Relaxed structures from a DFT study of a neutral Si atom on Ge's site in H-covered Ge(001)-2×1

They can include metastable forms and reference structures, such as a clean host or a free molecule. Learned potentials proposed many of the starting structures, and made any amorphous part.

A slab (Ge111H24Si), relaxed in r2SCAN+rVV10 with the first 32 atoms held:
136
Lattice="11.3144 0 0 0 11.3144 0 0 0 32.5" pbc="T T F"
H 3.415 0.586 6
H 9.072 0.586 6
H 5.071 2.242 6
H 10.728 2.242 6
H 0.586 3.415 6
H 6.244 3.415 6
H 2.242 5.071 6
H 7.899 5.071 6
H 3.415 6.244 6
H 9.072 6.244 6
H 5.071 7.899 6
H 10.728 7.899 6
H 0.586 9.072 6
H 6.244 9.072 6
H 2.242 10.728 6
H 7.899 10.728 6
Ge 4.243 1.414 7
Ge 9.9 1.414 7
Ge 1.414 4.243 7
Ge 7.072 4.243 7
Ge 4.243 7.072 7
Ge 9.9 7.072 7
Ge 1.414 9.9 7
Ge 7.072 9.9 7
Ge 0 0 8.414
Ge 5.657 0 8.414
Ge 2.829 2.829 8.414
Ge 8.486 2.829 8.414
Ge 0 5.657 8.414
Ge 5.657 5.657 8.414
Ge 2.829 8.486 8.414
Ge 8.486 8.486 8.414
Ge 1.415 1.414 9.817
Ge 7.072 1.413 9.825
Ge 4.242 4.243 9.825
Ge 9.901 4.243 9.818
Ge 1.414 7.071 9.824
Ge 7.071 7.072 9.818
Ge 4.243 9.9 9.817
Ge 9.9 9.9 9.824
Ge 2.829 0 11.224
Ge 0.002 2.829 11.226
Ge 5.658 2.829 11.237
Ge 2.827 5.657 11.24
Ge 8.486 5.657 11.224
Ge 0 8.485 11.237
Ge 5.658 8.488 11.226
Ge 8.486 11.312 11.24
Ge 4.238 1.409 12.642
Ge 9.906 1.42 12.642
Ge 1.409 4.237 12.649
Ge 7.078 4.249 12.643
Ge 4.249 7.077 12.642
Ge 9.894 7.065 12.642
Ge 1.42 9.905 12.641
Ge 7.066 9.894 12.649
Ge 0.009 0.008 14.053
Ge 2.826 2.82 14.059
Ge 8.495 2.836 14.054
Ge 11.301 5.649 14.059
Ge 5.665 5.666 14.054
Ge 2.837 8.494 14.053
Ge 8.478 8.473 14.059
Ge 5.649 11.311 14.059
Ge 7.071 1.421 15.447
Ge 4.25 4.243 15.447
Ge 1.414 7.072 15.44
Ge 9.901 9.9 15.44
Ge 1.415 1.414 15.49
Ge 9.893 4.242 15.497
Ge 7.072 7.064 15.497
Ge 4.243 9.9 15.49
Ge 8.486 0 16.84
Ge 2.829 5.657 16.841
Ge 11.311 8.482 16.841
Ge 2.832 0.003 16.912
Ge 0 2.828 16.912
Ge 5.681 2.852 16.865
Ge 8.463 5.634 16.935
Ge 5.657 8.486 16.912
Ge 4.276 1.447 18.288
Ge 9.867 1.394 18.288
Si 7.046 4.217 18.288
Ge 1.442 4.27 18.289
Ge 4.223 7.038 18.288
Ge 9.921 7.091 18.288
Ge 1.387 9.873 18.287
Ge 7.099 9.927 18.289
Ge 5.692 0.036 19.7
Ge 8.427 2.816 19.676
Ge 2.865 2.863 19.701
Ge 5.645 5.598 19.676
Ge 0.035 5.693 19.701
Ge 2.796 8.447 19.699
Ge 8.522 8.52 19.701
Ge 11.276 11.281 19.699
Ge 1.414 1.413 21.005
Ge 9.892 4.243 20.999
Ge 7.071 7.064 20.999
Ge 4.242 9.899 21.005
Ge 7.071 1.422 21.207
Ge 4.251 4.242 21.207
Ge 1.415 7.072 21.214
Ge 9.901 9.9 21.214
Ge 2.828 -0.001 22.374
Ge 11.307 2.826 22.366
Ge 8.487 5.658 22.374
Ge 5.655 8.478 22.366
Ge 8.485 0.005 22.66
Ge 5.658 2.829 22.668
Ge 2.834 5.657 22.66
Ge 0.001 8.487 22.668
Ge 4.157 1.328 23.942
Ge 9.985 1.5 23.942
Ge 1.328 4.155 23.93
Ge 7.159 4.33 23.943
Ge 9.815 6.987 23.942
Ge 4.329 7.156 23.941
Ge 6.985 9.813 23.93
Ge 1.5 9.986 23.943
Ge 0.533 0.534 25.2
Ge 2.293 2.297 25.195
Ge 9.022 3.364 25.201
Ge 10.786 5.124 25.196
Ge 6.193 6.193 25.201
Ge 7.953 7.957 25.197
Ge 3.363 9.018 25.199
Ge 5.126 10.778 25.195
H 0.152 0.157 26.641
H 2.671 2.685 26.635
H 8.645 2.983 26.643
H 11.173 5.503 26.636
H 5.813 5.815 26.643
H 8.332 8.343 26.636
H 2.985 8.637 26.641
H 5.514 11.156 26.635

A slab (Ge111H24Si), relaxed in r2SCAN+rVV10 with the first 32 atoms held:
136
Lattice="11.3144 0 0 0 11.3144 0 0 0 32.5" pbc="T T F"
H 3.415 0.586 6
H 9.072 0.586 6
H 5.071 2.242 6
H 10.728 2.242 6
H 0.586 3.415 6
H 6.244 3.415 6
H 2.242 5.071 6
H 7.899 5.071 6
H 3.415 6.244 6
H 9.072 6.244 6
H 5.071 7.899 6
H 10.728 7.899 6
H 0.586 9.072 6
H 6.244 9.072 6
H 2.242 10.728 6
H 7.899 10.728 6
Ge 4.243 1.414 7
Ge 9.9 1.414 7
Ge 1.414 4.243 7
Ge 7.072 4.243 7
Ge 4.243 7.072 7
Ge 9.9 7.072 7
Ge 1.414 9.9 7
Ge 7.072 9.9 7
Ge 0 0 8.414
Ge 5.657 0 8.414
Ge 2.829 2.829 8.414
Ge 8.486 2.829 8.414
Ge 0 5.657 8.414
Ge 5.657 5.657 8.414
Ge 2.829 8.486 8.414
Ge 8.486 8.486 8.414
Ge 1.414 1.414 9.816
Ge 7.071 1.418 9.826
Ge 4.243 4.243 9.823
Ge 9.896 4.244 9.819
Ge 1.418 7.07 9.826
Ge 7.072 7.072 9.816
Ge 4.244 9.896 9.819
Ge 9.901 9.9 9.823
Ge 2.829 -0.001 11.221
Ge 8.485 0.001 11.235
Ge 0 2.829 11.221
Ge 5.658 2.835 11.242
Ge 2.835 5.657 11.242
Ge 8.48 5.657 11.228
Ge 0.001 8.485 11.235
Ge 5.657 8.479 11.228
Ge 4.237 1.409 12.639
Ge 9.903 1.424 12.638
Ge 1.409 4.237 12.639
Ge 9.895 7.066 12.639
Ge 1.424 9.902 12.638
Ge 7.066 9.894 12.638
Ge 7.055 4.271 12.661
Ge 4.271 7.055 12.661
Ge 0.008 0.008 14.048
Ge 2.827 2.827 14.05
Ge 8.488 2.843 14.05
Si 5.665 5.665 14.048
Ge 2.843 8.488 14.05
Ge 8.472 8.471 14.049
Ge 5.649 11.306 14.05
Ge 11.306 5.649 14.05
Ge 7.072 1.414 15.436
Ge 4.266 4.266 15.412
Ge 1.415 7.072 15.436
Ge 9.898 9.897 15.435
Ge 1.418 1.417 15.485
Ge 9.9 4.242 15.486
Ge 7.048 7.048 15.461
Ge 4.243 9.899 15.486
Ge 8.486 -0.001 16.836
Ge 5.658 2.836 16.829
Ge 2.836 5.657 16.829
Ge 0 8.486 16.836
Ge 2.828 0 16.907
Ge 0.001 2.828 16.908
Ge 8.478 5.657 16.9
Ge 5.657 8.478 16.9
Ge 4.27 1.446 18.278
Ge 9.874 1.386 18.285
Ge 7.045 4.215 18.284
Ge 1.447 4.269 18.278
Ge 4.216 7.045 18.284
Ge 9.921 7.098 18.278
Ge 1.387 9.874 18.285
Ge 7.099 9.921 18.278
Ge 5.693 0.035 19.688
Ge 8.451 2.792 19.696
Ge 2.865 2.864 19.696
Ge 5.622 5.621 19.696
Ge 0.036 5.692 19.688
Ge 2.793 8.45 19.696
Ge 8.521 8.521 19.696
Ge 11.279 11.279 19.698
Ge 1.415 1.415 21.003
Ge 9.902 4.243 21
Ge 7.071 7.071 21.003
Ge 4.243 9.902 21
Ge 7.071 1.411 21.209
Ge 4.243 4.243 21.212
Ge 1.412 7.071 21.209
Ge 9.9 9.9 21.212
Ge 2.829 0 22.371
Ge 0 2.829 22.371
Ge 8.488 5.657 22.369
Ge 5.657 8.488 22.369
Ge 8.485 -0.001 22.665
Ge 5.657 2.826 22.664
Ge 2.827 5.657 22.663
Ge 0 8.485 22.665
Ge 4.158 1.328 23.941
Ge 9.986 1.5 23.939
Ge 1.328 4.157 23.94
Ge 7.159 4.327 23.937
Ge 9.814 6.985 23.94
Ge 4.328 7.158 23.937
Ge 6.985 9.814 23.94
Ge 1.501 9.986 23.939
Ge 0.533 0.533 25.197
Ge 2.296 2.295 25.198
Ge 9.019 3.361 25.198
Ge 10.781 5.123 25.199
Ge 6.19 6.189 25.194
Ge 7.951 7.951 25.198
Ge 3.362 9.019 25.198
Ge 5.124 10.78 25.2
H 0.152 0.152 26.638
H 2.676 2.675 26.639
H 8.637 2.98 26.639
H 11.162 5.504 26.64
H 5.808 5.807 26.635
H 8.331 8.331 26.639
H 2.98 8.636 26.639
H 5.505 11.161 26.641
